Relaxed structures: P-6m2 WC(10-11) on Pm-3m Cu3Au(100)

5 cells of WC(10-11) on 4 of Cu3Au(100), with [10-1-2] along [010]; the film is strained by +2.6% and −1.7% in the plane and −0.2% along its normal. The learned potential PET-MAD placed the film on the substrate, for up to three pairs of terminations. DFT then relaxed up to 6 Å on each side of the interface, with the rest of the substrate held and the rest of the film rigid, and the same atoms of each slab alone.

The interface (16 Au, 35 C, 48 Cu and 35 W atoms), relaxed in r2SCAN+rVV10:
134
Lattice="-7.4519 0 0 -3.726 -7.4519 0 0 0 40.32" pbc="T T F"
Au -7.454 -3.729 6.85
Au -3.728 -3.729 6.85
Au -3.728 -0.003 6.85
Au -0.002 -0.003 6.85
Cu -9.314 -5.592 6.987
Cu -5.588 -5.592 6.987
Cu -5.588 -1.866 6.987
Cu -1.863 -1.866 6.987
Cu -7.449 -5.591 8.708
Cu -3.723 -5.591 8.708
Cu -9.315 -3.729 8.708
Cu -5.589 -3.729 8.708
Cu -7.449 -1.865 8.708
Cu -3.723 -1.865 8.708
Cu -5.589 -0.003 8.708
Cu -1.863 -0.003 8.708
Cu -9.316 -5.59 10.558
Cu -5.59 -5.59 10.558
Au -7.453 -3.726 10.569
Au -3.727 -3.726 10.569
Cu -5.59 -1.864 10.558
Cu -1.864 -1.864 10.558
Au -3.727 0 10.569
Au -0.001 0 10.569
Cu -7.452 -5.589 12.411
Cu -3.726 -5.589 12.411
Cu -5.589 -3.726 12.411
Cu -1.863 -3.726 12.411
Cu -7.452 -1.863 12.411
Cu -3.726 -1.863 12.411
Cu -5.589 0 12.411
Cu -1.863 0 12.411
Cu -9.315 -5.589 14.273
Cu -5.589 -5.589 14.273
Au -7.452 -3.726 14.273
Au -3.726 -3.726 14.273
Cu -5.589 -1.863 14.273
Cu -1.863 -1.863 14.273
Au -3.726 0 14.273
Au 0 0 14.273
Cu -3.693 -5.566 16.134
Cu -7.48 -5.546 16.131
Cu -9.306 -3.731 16.149
Cu -5.58 -3.723 16.148
Cu -7.417 -1.885 16.133
Cu -3.754 -1.906 16.132
Cu -5.591 0 16.127
Cu -1.834 -0.001 16.057
Cu -5.582 -5.622 17.836
Cu -1.853 -1.828 17.839
Au -3.667 -0.001 17.887
Au -3.739 -7.451 17.965
Cu -9.31 -5.539 18.023
Cu -5.585 -1.917 18.017
Au -7.431 -3.703 18.089
Au -3.703 -3.75 18.092
Cu -5.454 -0.007 19.55
Cu -5.687 -7.44 19.777
Cu -5.555 -4.292 19.822
Cu -1.825 -3.158 19.822
Cu -7.845 -5.42 20.134
Cu -4.119 -2.035 20.133
Cu -3.61 -5.886 20.151
Cu -7.342 -1.564 20.151
W -5.791 -5.952 21.939
W -2.068 -1.488 21.936
W -9.455 -7.444 21.962
W -9.502 -4.488 21.969
W -5.777 -2.951 21.969
C -3.623 -5.955 22.231
C -7.35 -1.49 22.23
C -7.339 -7.447 22.325
C -7.367 -4.502 22.252
C -3.642 -2.943 22.253
W -4.128 -7.447 23.772
W -7.852 -5.959 23.806
W -4.137 -4.462 23.78
W -7.863 -2.978 23.781
W -4.127 -1.481 23.805
C -9.449 -7.446 24.119
C -5.718 -5.959 24.101
C -9.456 -4.454 24.107
C -5.731 -2.986 24.106
C -1.992 -1.481 24.099
W -6.222 -7.447 25.677
W -9.958 -5.954 25.676
W -6.227 -4.468 25.676
W -2.502 -2.973 25.676
W -6.232 -1.487 25.676
C -4.08 -7.447 25.986
C -7.811 -5.957 25.993
C -4.085 -4.465 25.986
C -7.81 -2.977 25.987
C -4.085 -1.485 25.992
W -8.32 -7.449 27.548
W -4.594 -5.958 27.548
W -8.32 -4.468 27.548
W -4.594 -2.978 27.548
W -0.868 -1.487 27.548
C -6.177 -7.446 27.871
C -9.903 -5.956 27.871
C -6.177 -4.465 27.871
C -2.451 -2.975 27.871
C -6.177 -1.485 27.871
W -10.411 -7.448 29.437
W -6.685 -5.958 29.437
W -2.96 -4.468 29.437
W -6.685 -2.977 29.437
W -2.96 -1.487 29.437
C -8.268 -7.447 29.751
C -4.542 -5.956 29.751
C -8.268 -4.466 29.751
C -4.542 -2.976 29.751
C -0.816 -1.485 29.751
W -5.052 -7.447 31.338
W -8.778 -5.957 31.338
W -5.052 -4.466 31.338
W -8.778 -2.976 31.338
W -5.052 -1.485 31.338
C -10.37 -7.447 31.637
C -6.644 -5.957 31.637
C -2.918 -4.466 31.637
C -6.644 -2.976 31.637
C -2.918 -1.486 31.637
W -7.19 -7.446 33.192
W -3.464 -5.956 33.192
W -7.19 -4.465 33.192
W -3.464 -2.975 33.192
W -7.19 -1.484 33.192
C -4.972 -7.443 33.48
C -8.698 -5.953 33.48
C -4.972 -4.462 33.48
C -8.698 -2.972 33.48
C -4.972 -1.482 33.48

The strained slab of P-6m2 WC(10-11) alone (35 C and 35 W atoms), relaxed in r2SCAN+rVV10:
70
Lattice="-7.4519 0 0 -3.726 -7.4519 0 0 0 25.6" pbc="T T F"
W -9.47 -7.434 7.064
W -5.744 -5.944 7.064
W -9.47 -4.454 7.064
W -5.744 -2.963 7.064
W -2.018 -1.473 7.064
C -7.319 -7.437 7.282
C -3.593 -5.947 7.282
C -7.319 -4.456 7.282
C -3.593 -2.966 7.282
C -7.319 -1.475 7.282
W -4.098 -7.437 8.857
W -7.824 -5.947 8.857
W -4.098 -4.456 8.857
W -7.824 -2.966 8.857
W -4.098 -1.476 8.857
C -9.414 -7.438 9.157
C -5.688 -5.947 9.157
C -9.414 -4.457 9.157
C -5.688 -2.966 9.157
C -1.962 -1.476 9.157
W -6.197 -7.44 10.735
W -9.923 -5.95 10.735
W -6.197 -4.459 10.735
W -2.472 -2.969 10.735
W -6.197 -1.479 10.735
C -4.054 -7.441 11.052
C -7.78 -5.951 11.052
C -4.054 -4.46 11.052
C -7.78 -2.97 11.052
C -4.054 -1.48 11.052
W -8.289 -7.443 12.611
W -4.563 -5.953 12.611
W -8.289 -4.462 12.611
W -4.563 -2.972 12.611
W -0.837 -1.482 12.611
C -6.146 -7.44 12.933
C -9.872 -5.95 12.933
C -6.146 -4.46 12.933
C -2.42 -2.969 12.933
C -6.146 -1.479 12.933
W -10.38 -7.442 14.499
W -6.654 -5.952 14.499
W -2.929 -4.462 14.499
W -6.654 -2.971 14.499
W -2.929 -1.481 14.499
C -8.237 -7.441 14.813
C -4.511 -5.951 14.813
C -8.237 -4.46 14.813
C -4.511 -2.97 14.813
C -0.785 -1.48 14.813
W -5.021 -7.441 16.4
W -8.747 -5.951 16.4
W -5.021 -4.46 16.4
W -8.747 -2.97 16.4
W -5.021 -1.48 16.4
C -10.339 -7.441 16.7
C -6.614 -5.951 16.7
C -2.888 -4.46 16.7
C -6.614 -2.97 16.7
C -2.888 -1.48 16.7
W -7.159 -7.44 18.254
W -3.434 -5.95 18.254
W -7.159 -4.459 18.254
W -3.434 -2.969 18.254
W -7.159 -1.479 18.254
C -4.941 -7.437 18.542
C -8.667 -5.947 18.542
C -4.941 -4.457 18.542
C -8.667 -2.966 18.542
C -4.941 -1.476 18.542

The interface (16 Au, 35 C, 48 Cu and 35 W atoms), relaxed in r2SCAN+rVV10:
134
Lattice="-7.4519 0 0 -3.726 -7.4519 0 0 0 40.32" pbc="T T F"
Cu -7.454 -5.592 6.832
Cu -3.728 -5.592 6.832
Cu -5.591 -3.731 6.833
Cu -1.865 -3.731 6.833
Cu -7.454 -1.866 6.832
Cu -3.728 -1.866 6.832
Cu -5.591 -0.005 6.833
Cu -1.865 -0.005 6.833
Cu -9.317 -5.59 8.63
Cu -5.591 -5.59 8.63
Au -7.453 -3.726 8.638
Au -3.727 -3.726 8.638
Cu -5.591 -1.864 8.63
Cu -1.865 -1.864 8.63
Au -3.727 0 8.638
Au -0.001 0 8.638
Cu -7.461 -5.59 10.497
Cu -3.735 -5.59 10.497
Cu -5.591 -3.728 10.498
Cu -1.865 -3.728 10.498
Cu -7.461 -1.864 10.497
Cu -3.735 -1.864 10.497
Cu -5.591 -0.002 10.498
Cu -1.865 -0.002 10.498
Cu -9.315 -5.589 12.349
Cu -5.589 -5.589 12.349
Au -7.452 -3.726 12.349
Au -3.726 -3.726 12.349
Cu -5.589 -1.863 12.349
Cu -1.863 -1.863 12.349
Au -3.726 0 12.349
Au 0 0 12.349
Cu -7.452 -5.589 14.212
Cu -3.726 -5.589 14.212
Cu -5.589 -3.726 14.212
Cu -1.863 -3.726 14.212
Cu -7.452 -1.863 14.212
Cu -3.726 -1.863 14.212
Cu -5.589 0 14.212
Cu -1.863 0 14.212
Cu -9.317 -5.588 16.018
Au -7.448 -7.448 16.057
Au -7.45 -3.726 16.056
Au -3.735 -3.716 16.068
Cu -1.863 -1.886 16.066
Cu -5.589 -1.839 16.066
Au -0.009 -0.008 16.069
Cu -5.587 -5.589 16.152
Cu -9.312 -7.383 17.924
Cu -7.542 -5.584 17.901
Cu -3.622 -5.588 17.894
Cu -9.315 -3.782 17.926
Cu -5.602 -3.603 17.896
Cu -7.447 -1.875 17.942
Cu -3.717 -1.849 17.941
Cu -1.875 -0.124 17.899
Cu -5.591 -5.59 19.314
Cu -1.854 -2.071 19.632
Cu -5.582 -1.646 19.621
Cu -9.311 -5.579 19.722
Au -7.324 -7.443 19.922
Au -3.868 -7.421 19.897
Au -7.316 -3.732 19.921
Au -3.873 -3.744 19.895
W -9.282 -7.087 21.938
W -5.435 -5.567 21.921
W -9.282 -4.055 21.938
W -5.486 -2.628 21.968
W -1.767 -1.06 21.967
C -7.083 -7.065 22.266
C -7.083 -4.08 22.268
C -3.36 -2.595 22.332
C -7.085 -1.099 22.331
C -3.35 -5.572 22.357
W -3.862 -7.059 23.818
W -7.589 -5.571 23.761
W -3.861 -4.085 23.819
W -7.591 -2.593 23.791
W -3.865 -1.097 23.794
C -9.182 -7.053 24.098
C -5.464 -5.57 24.103
C -9.181 -4.088 24.099
C -5.464 -2.582 24.119
C -1.738 -1.108 24.118
W -5.965 -7.06 25.682
W -9.682 -5.571 25.684
W -5.965 -4.08 25.682
W -2.235 -2.592 25.686
W -5.961 -1.098 25.685
C -3.819 -7.06 26.001
C -7.541 -5.571 25.987
C -3.818 -4.083 26.002
C -7.544 -2.59 25.996
C -3.818 -1.1 25.997
W -8.054 -7.064 27.556
W -4.328 -5.573 27.556
W -8.054 -4.083 27.556
W -4.328 -2.592 27.556
W -0.602 -1.102 27.556
C -5.911 -7.061 27.878
C -9.636 -5.571 27.878
C -5.911 -4.08 27.878
C -2.185 -2.59 27.878
C -5.911 -1.099 27.878
W -10.145 -7.063 29.444
W -6.419 -5.573 29.444
W -2.693 -4.082 29.444
W -6.419 -2.592 29.444
W -2.693 -1.101 29.444
C -8.001 -7.062 29.758
C -4.275 -5.571 29.758
C -8.001 -4.081 29.758
C -4.275 -2.59 29.758
C -0.549 -1.1 29.758
W -4.786 -7.062 31.345
W -8.512 -5.571 31.345
W -4.786 -4.081 31.345
W -8.512 -2.591 31.345
W -4.786 -1.1 31.345
C -10.104 -7.062 31.645
C -6.378 -5.571 31.645
C -2.652 -4.081 31.645
C -6.378 -2.591 31.645
C -2.652 -1.1 31.645
W -6.924 -7.061 33.199
W -3.198 -5.57 33.199
W -6.924 -4.08 33.199
W -3.198 -2.59 33.199
W -6.924 -1.099 33.199
C -4.706 -7.058 33.487
C -8.432 -5.567 33.487
C -4.706 -4.077 33.487
C -8.432 -2.587 33.487
C -4.706 -1.096 33.487
